Relaxed surfaces of ZrAuGa (P-6m2)

Miller indices refer to the conventional cell with roughly a = 4.3 Å, c = 6.8 Å. A slab's termination, or an adsorbate's site, needn't be the most stable one. Unless it was free, the lattice is the bulk crystal's, which may come from another functional.

A (11-20) slab (8 Au, 8 Ga and 8 Zr atoms), relaxed in r2SCAN:
24
Lattice="6.7955 0 0 0 7.5237 0 0 0 21.5158" pbc="T T F"
Ga 1.893 2.421 7.352
Ga 4.903 2.421 7.352
Au 1.501 5.075 7.499
Au 5.294 5.075 7.499
Zr 0 0.126 7.573
Zr 3.398 0.106 7.697
Zr 0 3.718 9.476
Zr 3.398 3.656 9.553
Ga 1.984 6.28 9.701
Ga 4.811 6.28 9.701
Au 1.421 1.23 9.757
Au 5.374 1.23 9.757
Ga 1.984 2.518 11.814
Ga 4.811 2.518 11.814
Au 1.421 4.992 11.758
Au 5.374 4.992 11.758
Zr 3.398 7.417 11.963
Zr 0 7.48 12.04
Zr 3.398 3.867 13.819
Zr 0 3.888 13.943
Au 1.501 1.313 14.017
Au 5.294 1.313 14.017
Ga 1.893 6.182 14.164
Ga 4.903 6.182 14.164

A (11-20) slab with F added as an adsorbate (8 Au, 1 F, 8 Ga and 8 Zr atoms), relaxed in r2SCAN with the first 12 atoms held:
25
Lattice="6.7955 0 0 0 7.5237 0 0 0 21.5158" pbc="T T F"
Ga 1.893 2.421 6.102
Ga 4.903 2.421 6.102
Au 1.501 5.075 6.249
Au 5.294 5.075 6.249
Zr 0 0.126 6.323
Zr 3.398 0.106 6.447
Zr 0 3.718 8.226
Zr 3.398 3.656 8.303
Au 1.421 1.23 8.507
Au 5.374 1.23 8.507
Ga 1.984 6.28 8.451
Ga 4.811 6.28 8.451
Au 1.408 4.981 10.542
Au 5.354 4.989 10.515
Ga 2.009 2.545 10.577
Ga 4.815 2.545 10.594
Zr 3.382 7.484 10.62
Zr 0.061 7.447 10.693
Au 5.442 1.111 12.616
Zr 3.372 3.811 12.724
Au 1.499 1.32 12.75
Zr 6.653 3.843 12.81
Ga 4.751 6.21 12.803
Ga 1.936 6.193 12.856
F 4.95 3.348 14.102

A (11-20) slab with F added as an adsorbate (8 Au, 1 F, 8 Ga and 8 Zr atoms), relaxed in r2SCAN with the first 12 atoms held:
25
Lattice="6.7955 0 0 0 7.5237 0 0 0 21.5158" pbc="T T F"
Ga 1.893 2.421 6.102
Ga 4.903 2.421 6.102
Au 1.501 5.075 6.249
Au 5.294 5.075 6.249
Zr 0 0.126 6.323
Zr 3.398 0.106 6.447
Zr 0 3.718 8.226
Zr 3.398 3.656 8.303
Au 1.421 1.23 8.507
Au 5.374 1.23 8.507
Ga 1.984 6.28 8.451
Ga 4.811 6.28 8.451
Au 1.433 4.973 10.491
Au 5.361 4.973 10.49
Ga 2.01 2.519 10.61
Ga 4.786 2.518 10.611
Zr 3.398 7.432 10.675
Zr 0 7.461 10.737
Zr 6.793 3.871 12.641
Au 1.426 1.176 12.719
Au 5.37 1.176 12.722
Zr 3.396 3.727 12.838
Ga 1.955 6.115 12.86
Ga 4.839 6.114 12.86
F 3.4 2.813 14.53
